Relaxed point defects in SnMnCoRh (F-43m)

Each is one defect in a periodic cell, named by the atoms that it adds and removes. Nearby atoms may have rearranged, and its site needn't be the most stable one. Unless it was free, the lattice is the bulk crystal's, which may come from another functional.

One Co vacancy (Co15Mn16Rh16Sn16, net moment 80.6 μB), relaxed in r2SCAN:
63
Lattice="-6.1368 6.1368 -6.1368 6.1368 6.1368 -6.1368 6.1368 -6.1368 -6.1368" pbc="T T T"
Co 4.613 4.613 -16.877
Mn 3.068 3.068 -15.341
Sn 6.126 3.065 -15.331
Sn 3.065 6.126 -15.331
Mn 6.135 6.135 -15.34
Co 4.592 1.535 -13.798
Co 1.535 4.592 -13.798
Rh 4.578 4.578 -13.783
Mn 6.135 3.068 -12.273
Mn 3.068 6.135 -12.273
Sn 6.126 6.126 -12.27
Sn 0.054 0.054 -12.22
Sn 3.014 3.014 -12.22
Co 4.592 -1.524 -10.738
Rh 4.646 1.534 -10.739
Co 7.671 1.534 -10.739
Rh 10.696 1.534 -10.739
Co -1.524 4.592 -10.738
Rh 1.534 4.646 -10.739
Co 4.592 4.592 -10.74
Co 1.534 7.671 -10.739
Rh 1.534 10.696 -10.739
Sn 3.014 0.054 -9.259
Sn 0.054 3.014 -9.259
Mn 3.068 -3.067 -9.205
Sn 6.126 -3.058 -9.209
Mn 6.135 0 -9.205
Mn -3.067 3.068 -9.205
Mn 3.07 3.07 -9.203
Sn 6.141 3.079 -9.194
Sn -3.058 6.126 -9.209
Mn 0 6.135 -9.205
Sn 3.079 6.141 -9.194
Co 4.613 -4.604 -7.661
Co 1.535 -1.524 -7.681
Rh 4.578 -1.509 -7.696
Co -1.524 1.535 -7.681
Co 4.592 1.533 -7.681
Rh 7.671 1.534 -7.671
Co -4.604 4.613 -7.661
Rh -1.509 4.578 -7.696
Co 1.533 4.592 -7.681
Rh 1.534 7.671 -7.671
Rh 1.534 1.534 -7.627
Rh 4.628 4.628 -7.646
Sn 3.065 -3.058 -6.147
Mn 6.135 -3.066 -6.139
Mn 3.068 0 -6.138
Sn 6.126 0.004 -6.147
Sn -3.058 3.065 -6.147
Mn 0 3.068 -6.138
Sn 3.079 3.079 -6.133
Mn 6.137 3.07 -6.137
Mn -3.066 6.135 -6.139
Sn 0.004 6.126 -6.147
Mn 3.07 6.137 -6.137
Rh 1.534 -1.534 -4.603
Rh -1.534 1.534 -4.603
Co 1.534 1.534 -4.603
Rh 4.603 1.534 -4.603
Rh 1.534 4.603 -4.603
Mn 0 0 -3.067
Rh 1.534 1.534 -1.578
